Relaxed structures: Zn0.125Cd0.875S0.125Se0.875/CdS on InP(001)

Each layer is strained to the substrate's lattice, and an alloy is one quasirandom cell.

A superlattice of the two layers (Cd45S27Se21Zn3), relaxed in r2SCAN:
96
Lattice="8.3226 0 0 0 8.3226 0 0 0 36.1404" pbc="T T T"
Cd 0.023 4.167 0.701
Cd 4.158 4.165 0.697
Zn 0.088 0.002 0.763
Cd 4.102 8.317 0.792
S 1.965 8.309 2.196
Se 6.367 8.318 2.164
Se 2.091 4.174 2.307
Se 6.249 4.165 2.269
Cd 2.048 1.992 3.77
Cd 6.268 2.045 3.809
Cd 2.052 6.33 3.818
Cd 6.258 6.278 3.821
Se 0.007 2.074 5.428
Se 4.152 2.066 5.366
Se 4.165 6.251 5.413
Se 8.31 6.246 5.455
Cd 4.201 0.021 7.006
Cd 8.285 0.009 7.047
Cd 4.199 4.135 7.007
Cd 8.292 4.149 7.045
Se 2.09 4.183 8.589
Se 2.094 8.308 8.562
Se 6.23 0.096 8.682
Se 6.242 4.055 8.715
Cd 2.052 2.071 10.141
Zn 6.263 2.05 10.161
Cd 2.11 6.261 10.197
Cd 6.21 6.258 10.195
Se 4.262 2.066 11.572
Se 8.22 1.956 11.667
S 4.155 6.261 11.68
Se 0.003 6.365 11.772
Cd 4.183 4.19 13.118
Zn 0.03 0.025 13.22
Cd 8.291 4.13 13.16
Cd 4.114 8.301 13.185
S 1.958 0.024 14.575
Se 6.336 0.003 14.631
Se 2.089 4.154 14.703
Se 6.222 4.169 14.763
Cd 2.052 1.994 16.201
Cd 2.035 6.342 16.166
Cd 6.24 2.043 16.294
Cd 6.253 6.29 16.303
Se 4.12 2.048 17.837
Se 4.108 6.282 17.814
Se 0.015 2.064 17.868
Se 0.027 6.262 17.871
Cd 4.135 4.173 19.397
Cd 0 0.002 19.493
Cd 0.009 4.162 19.452
Cd 4.15 8.317 19.477
S 2.08 -0.001 20.946
S 2.087 4.162 20.914
S 6.22 4.164 20.877
S 6.232 8.321 20.929
Cd 2.08 2.089 22.385
Cd 6.234 2.097 22.365
Cd 2.078 6.233 22.387
Cd 6.236 6.226 22.37
S 4.163 2.082 23.836
S 8.313 2.082 23.831
S 4.162 6.239 23.837
S 8.314 6.239 23.835
Cd 8.32 0 25.294
Cd 4.16 4.16 25.293
Cd 8.321 4.159 25.294
Cd 4.161 8.322 25.292
S 2.081 4.16 26.747
S 6.239 4.16 26.746
S 2.082 8.321 26.757
S 6.238 8.321 26.756
Cd 2.092 2.085 28.212
Cd 6.234 2.084 28.207
Cd 2.091 6.235 28.214
Cd 6.235 6.236 28.208
S 4.167 2.102 29.684
S 8.322 2.094 29.652
S 4.167 6.217 29.684
S 8.321 6.227 29.655
Cd 8.321 0.001 31.082
Cd 8.316 4.159 31.129
Cd 4.171 8.321 31.107
Cd 4.182 4.16 31.19
S 2.075 0.001 32.532
S 6.257 0.001 32.553
S 2.062 4.16 32.607
S 6.276 4.159 32.649
Cd 2.057 2.05 34.023
Cd 2.054 6.271 34.02
Cd 6.288 2.036 34.067
Cd 6.292 6.284 34.061
S 4.156 2.055 35.444
S 4.157 6.266 35.434
S 0.032 1.945 35.562
S 0.031 6.382 35.557
